Relaxed crystal structures

Fe5Al3 (I4/mmm), relaxed in r2SCAN:
{"group": "I4/mmm", "cell": {"a": 4.314, "c": 10.791}, "sites": [["Fe", "2a", 0, 0, 0], ["Fe", "8g", 0, 0.5, 0.123], ["Al", "2b", 0, 0, 0.5], ["Al", "4e", 0, 0, 0.2454]]}

Fe5Al4 (I4/mmm), no spin, relaxed in r2SCAN:
{"group": "I4/mmm", "cell": {"a": 7.465, "c": 3.852}, "sites": [["Fe", "2a", 0, 0, 0], ["Fe", "8h", 0.3446, 0.3446, 0], ["Al", "8i", 0.307, 0, 0]]}

FeAl (I4/mmm), relaxed in r2SCAN:
{"group": "I4/mmm", "cell": {"a": 7.373, "c": 7.572}, "sites": [["Fe", "8f", 0.25, 0.25, 0.25], ["Fe", "8i", 0.2523, 0, 0], ["Al", "8j", 0.2441, 0.5, 0], ["Al", "4e", 0, 0, 0.2302], ["Al", "4d", 0, 0.5, 0.25]]}

Fe5Al4 (I4/mmm), relaxed in r2SCAN:
{"group": "I4/mmm", "cell": {"a": 8.544, "c": 3.119}, "sites": [["Fe", "2a", 0, 0, 0], ["Al", "8h", 0.3401, 0.3401, 0], ["Fe", "8i", 0.3403, 0, 0]]}

Mn4FeAl3 (I4/mmm), relaxed in r2SCAN:
{"group": "I4/mmm", "cell": {"a": 5.571, "c": 6.776}, "sites": [["Fe", "2a", 0, 0, 0], ["Mn", "8f", 0.25, 0.25, 0.25], ["Al", "2b", 0, 0, 0.5], ["Al", "4c", 0, 0.5, 0]]}

Mn2Fe3Al3 (I4/mmm), relaxed in r2SCAN:
{"group": "I4/mmm", "cell": {"a": 7.658, "c": 6.952}, "sites": [["Fe", "8i", 0.2574, 0, 0], ["Mn", "8j", 0.2476, 0.5, 0], ["Fe", "4d", 0, 0.5, 0.25], ["Al", "8f", 0.25, 0.25, 0.25], ["Al", "4e", 0, 0, 0.2454]]}

FeRh4Al3 (I4/mmm), relaxed in r2SCAN:
{"group": "I4/mmm", "cell": {"a": 4.214, "c": 11.939}, "sites": [["Fe", "2a", 0, 0, 0], ["Rh", "8g", 0, 0.5, 0.1253], ["Al", "2b", 0, 0, 0.5], ["Al", "4e", 0, 0, 0.2491]]}

FeRh4Al3 (I4/mmm), relaxed in r2SCAN:
{"group": "I4/mmm", "cell": {"a": 5.97, "c": 11.875}, "sites": [["Fe", "4e", 0, 0, 0.1236], ["Rh", "8h", 0.2523, 0.2523, 0], ["Rh", "8f", 0.25, 0.25, 0.25], ["Al", "4e", 0, 0, 0.3737], ["Al", "8g", 0, 0.5, 0.1247]]}
